Relaxed structures: I4/mmm TiAl3(112) on P3121 GeO2(10-10)

1 cell of TiAl3(112) on 1 of GeO2(10-10), with [11-1] along [1-210]; the film is strained by +4.7% and −2.5% in the plane and +0.2% along its normal. The learned potential PET-MAD placed the film on the substrate, for up to three pairs of terminations. DFT then relaxed up to 6 Å on each side of the interface, with the rest of the substrate held and the rest of the film rigid, and the same atoms of each slab alone.

The interface (18 Al, 15 Ge, 30 O and 6 Ti atoms), relaxed in r2SCAN+rVV10:
69
Lattice="4.9275 0 0 0 5.6507 0 0 0 46.08" pbc="T T F"
O 3.441 0.476 6.594
O 3.991 3.279 6.56
Ge 4.143 1.817 7.496
Ge 3.369 4.616 7.482
O 0.864 1.375 7.845
O 1.721 4.321 7.974
Ge 0.915 5.577 8.86
O 3.461 2.227 9.035
O 4.221 4.967 9.016
O 1.617 0.401 10.366
Ge 2.655 1.804 10.517
O 1.708 3.222 10.864
O 3.76 1.395 11.819
O 4.369 4.255 12.171
Ge 1.1 3.767 12.405
Ge 3.564 0 12.862
O 1.905 5.162 13.096
O 1.296 2.372 13.448
O 4.19 0.488 14.416
Ge 0.264 1.884 14.767
O 4.19 3.279 15.119
O 1.296 1.395 16.087
O 1.905 4.255 16.438
Ge 3.564 3.767 16.673
Ge 1.1 0 17.129
O 4.369 5.162 17.364
O 3.76 2.372 17.715
O 1.726 0.488 18.683
Ge 2.727 1.884 19.035
O 1.726 3.279 19.386
O 3.76 1.395 20.354
O 4.369 4.255 20.706
Ge 1.1 3.767 20.94
Ge 3.564 0.001 21.394
O 1.909 5.158 21.626
O 1.286 2.36 21.954
O 4.197 0.469 22.948
Ge 0.333 1.811 23.303
O 4.301 3.186 23.817
O 1.419 1.332 24.544
O 2.086 4.306 25
Ge 3.673 3.702 25.338
Ge 1.5 0.135 25.849
O 4.623 5.05 26.112
O 3.632 2.475 26.641
Ti 2.314 1.206 28.035
Al 4.714 5.357 28.03
Al 4.791 2.491 28.073
Al 2.06 4.011 28.279
Al 3.736 1.172 30.33
Ti 3.761 3.989 30.324
Al 1.29 2.572 30.426
Al 1.27 5.429 30.388
Ti 0.254 1.155 32.648
Al 2.719 2.562 32.649
Al 0.255 3.981 32.648
Al 2.717 5.401 32.65
Al 1.659 1.156 34.934
Al 4.121 2.576 34.935
Ti 1.658 3.981 34.934
Al 4.123 5.387 34.934
Ti 3.099 1.155 37.224
Al 0.632 2.559 37.219
Al 3.091 3.981 37.185
Al 0.631 5.403 37.219
Al 4.68 1.16 39.543
Al 2.121 2.614 39.482
Ti 4.521 3.983 39.455
Al 2.121 5.355 39.48

The strained slab of I4/mmm TiAl3(112) alone (18 Al and 6 Ti atoms), relaxed in r2SCAN+rVV10:
24
Lattice="4.9275 0 0 0 5.6507 0 0 0 25.6" pbc="T T F"
Al 2.163 3.974 7.01
Ti 2.317 1.148 7.144
Al 4.737 2.506 7.095
Al 4.737 5.441 7.095
Ti 3.734 3.973 9.335
Al 3.752 1.147 9.397
Al 1.275 2.559 9.356
Al 1.275 5.386 9.356
Ti 0.248 1.147 11.657
Al 2.713 2.553 11.657
Al 0.249 3.973 11.656
Al 2.712 5.393 11.658
Al 1.653 1.147 13.942
Al 4.116 2.567 13.944
Ti 1.653 3.972 13.942
Al 4.117 5.378 13.943
Ti 3.094 1.147 16.233
Al 0.627 2.551 16.228
Al 3.085 3.972 16.193
Al 0.625 5.394 16.228
Al 2.116 2.605 18.49
Ti 4.516 3.974 18.463
Al 2.115 5.347 18.488
Al 4.674 1.151 18.552
